Relaxed surfaces of Ag8Al3 (C2/m)

Miller indices refer to the conventional cell with roughly a = 9.4 Å, b = 3.9 Å, c = 10.7 Å, beta = 105.2°. A slab's termination, or an adsorbate's site, needn't be the most stable one. Unless it was free, the lattice is the bulk crystal's, which may come from another functional.

A (113) slab (40 Ag and 15 Al atoms), relaxed in r2SCAN:
55
Lattice="5.0188 0 0 -1.8933 15.5723 0 0 0 23.787" pbc="T T F"
Ag 2.678 1.064 7.225
Al 0.277 2.479 7.218
Ag 2.902 3.872 7.202
Ag 0.397 5.296 7.154
Ag 2.959 6.753 7.161
Al 0.563 8.134 7.207
Ag 3.161 9.553 7.195
Ag 0.647 10.997 7.155
Ag 3.215 12.459 7.167
Ag -1.705 15.292 7.221
Al 0.771 13.837 7.256
Al 3.826 5.147 9.482
Ag 1.458 9.405 9.514
Al -0.95 10.827 9.457
Al 1.175 0.922 9.581
Ag 3.789 2.356 9.608
Ag 1.241 3.72 9.565
Ag 1.396 6.558 9.557
Ag 3.933 7.977 9.574
Ag 1.662 12.245 9.551
Ag -0.842 13.692 9.586
Ag 1.695 15.093 9.585
Ag 2.467 10.675 11.845
Ag -0.022 12.085 11.816
Ag 4.587 0.78 11.942
Ag 2.115 2.191 11.889
Al -0.278 3.612 11.921
Ag 2.298 5.051 11.888
Ag -0.263 6.404 11.899
Al 2.314 7.842 11.866
Ag -0.08 9.264 11.898
Al 2.58 13.514 11.893
Ag 0.164 14.943 11.971
Ag 3.121 3.478 14.213
Ag 0.639 4.897 14.23
Ag 0.794 7.735 14.222
Ag 3.265 9.099 14.179
Al 0.861 10.533 14.206
Ag 3.466 11.935 14.202
Ag 0.984 13.336 14.201
Ag -1.52 14.782 14.236
Al 2.985 0.627 14.33
Ag 0.577 2.05 14.273
Al 3.228 6.308 14.305
Al -0.629 13.191 16.531
Ag 1.388 0.458 16.632
Ag 3.893 1.902 16.592
Al 1.472 3.321 16.58
Ag 4.095 4.702 16.626
Ag 1.638 6.159 16.633
Ag -0.867 7.583 16.585
Al 1.758 8.976 16.569
Ag -0.642 10.391 16.562
Ag 1.847 11.735 16.566
Ag 1.946 14.568 16.62

A (112) slab (64 Ag and 24 Al atoms), relaxed in r2SCAN with the first 30 atoms held:
88
Lattice="5.0188 0 0 -0.8038 26.1586 0 0 0 25.5092" pbc="T T F"
Al 3.783 7.814 11.005
Al 3.381 20.893 11.005
Ag 1.351 9.232 11.249
Ag 0.949 22.311 11.249
Ag 3.81 10.578 11.483
Ag 3.408 23.657 11.483
Al 1.379 11.995 11.727
Al 0.977 25.075 11.727
Ag 4.392 0.296 12.015
Ag 3.991 13.375 12.015
Ag 1.913 1.69 12.252
Ag 1.511 14.77 12.252
Ag 4.443 3.097 12.474
Ag 4.041 16.177 12.474
Al 2.036 4.487 12.755
Al 1.634 17.566 12.755
Ag 4.648 5.876 13.035
Ag 4.246 18.955 13.035
Ag 2.159 7.283 13.257
Ag 1.757 20.362 13.257
Ag 4.698 8.677 13.494
Ag 4.296 21.757 13.494
Al 2.291 10.057 13.782
Al 1.89 23.137 13.782
Ag -0.14 11.475 14.027
Ag -0.542 24.554 14.027
Ag 2.319 12.821 14.26
Ag 1.917 25.9 14.26
Al 0.289 1.159 14.504
Al -0.113 14.239 14.504
Al 4.757 0.794 7.543
Ag 2.292 1.831 7.609
Ag 4.823 3.382 7.696
Ag 2.155 14.805 7.673
Ag 2.359 4.669 7.839
Ag -0.405 16.218 7.822
Ag 2.127 17.588 7.896
Al 0.037 5.972 8.218
Al -0.264 18.89 8.219
Ag 2.351 20.269 8.447
Ag 2.686 7.316 8.493
Ag 0.177 8.568 8.701
Ag -0.175 21.537 8.695
Al 2.444 22.887 8.943
Al 2.816 9.929 8.966
Ag 0.024 24.265 9.038
Ag 0.413 11.257 9.19
Ag 2.571 25.559 9.313
Ag 2.907 12.604 9.391
Ag 0.41 14.002 9.663
Ag 0.988 0.793 9.826
Al 3.593 2.203 9.968
Al 3.131 15.348 10.01
Ag 1.144 3.598 10.228
Ag 0.756 16.75 10.322
Ag 3.638 5.016 10.43
Ag 3.252 18.145 10.484
Ag 1.159 6.42 10.722
Ag 0.773 19.541 10.716
Ag 2.897 2.512 14.793
Ag 2.51 15.633 14.787
Ag 0.418 3.908 15.026
Ag 0.032 17.037 15.079
Ag 2.914 5.303 15.187
Ag 2.526 18.454 15.281
Al 0.538 6.705 15.499
Al 0.077 19.85 15.541
Ag 2.682 21.26 15.683
Ag 3.259 8.051 15.847
Ag 0.762 9.449 16.118
Ag 0.296 22.653 16.196
Ag 3.257 10.796 16.319
Al 0.854 12.124 16.543
Ag 2.842 23.946 16.471
Al 0.423 25.325 16.566
Ag 3.844 0.516 16.814
Ag 3.493 13.485 16.809
Ag 0.984 14.737 17.016
Ag 1.319 1.784 17.062
Al 3.933 3.163 17.29
Al 3.633 16.08 17.291
Ag 1.543 4.465 17.613
Ag 4.075 5.835 17.687
Ag 1.311 17.384 17.67
Ag 1.515 7.247 17.836
Ag 3.866 18.67 17.813
Ag 1.378 20.222 17.9
Al 3.931 21.259 17.967

A (20-5) slab (40 Ag and 15 Al atoms), relaxed in r2SCAN:
55
Lattice="3.8692 0 0 -1.9346 22.7587 0 0 0 22.7546" pbc="T T F"
Ag 0 2.275 7.201
Ag 1.935 12.309 7.25
Ag 1.935 16.688 7.231
Ag 1.935 20.548 7.219
Ag 1.935 0.025 7.251
Ag 0 6.171 7.253
Ag 1.935 8.405 7.304
Ag 0 14.486 7.302
Al 1.935 4.251 7.377
Al 0 10.377 7.401
Al 0 18.624 7.36
Al 0 0.034 9.141
Ag 1.935 2.079 9.242
Al 1.935 14.535 9.222
Ag 1.935 6.315 9.328
Al 0 8.254 9.324
Ag 0 16.533 9.322
Ag 0 20.73 9.274
Ag 0 4.187 9.426
Ag 1.935 10.298 9.408
Ag 0 12.444 9.351
Ag 1.935 18.604 9.417
Ag 1.935 0.024 11.26
Ag 0 2.064 11.332
Ag 0 14.464 11.287
Ag 1.935 20.704 11.335
Al 1.935 4.142 11.377
Ag 0 6.22 11.423
Ag 0 10.339 11.42
Al 1.935 12.403 11.364
Al 0 18.64 11.391
Ag 1.935 8.261 11.495
Ag 1.935 16.58 11.467
Ag 0 4.098 13.329
Ag 0 12.439 13.338
Ag 0 20.746 13.346
Al 0 0.031 13.431
Ag 1.935 1.97 13.426
Ag 1.935 14.51 13.432
Ag 1.935 18.6 13.404
Ag 1.935 6.206 13.512
Ag 1.935 10.313 13.481
Al 0 16.509 13.533
Al 0 8.251 13.613
Al 1.935 4.034 15.378
Al 1.935 12.42 15.395
Al 1.935 20.667 15.354
Ag 0 2.114 15.501
Ag 1.935 8.259 15.503
Ag 0 10.496 15.535
Ag 0 14.356 15.524
Ag 1.935 16.558 15.453
Ag 0 18.734 15.505
Ag 0 22.639 15.451
Ag 0 6.01 15.553
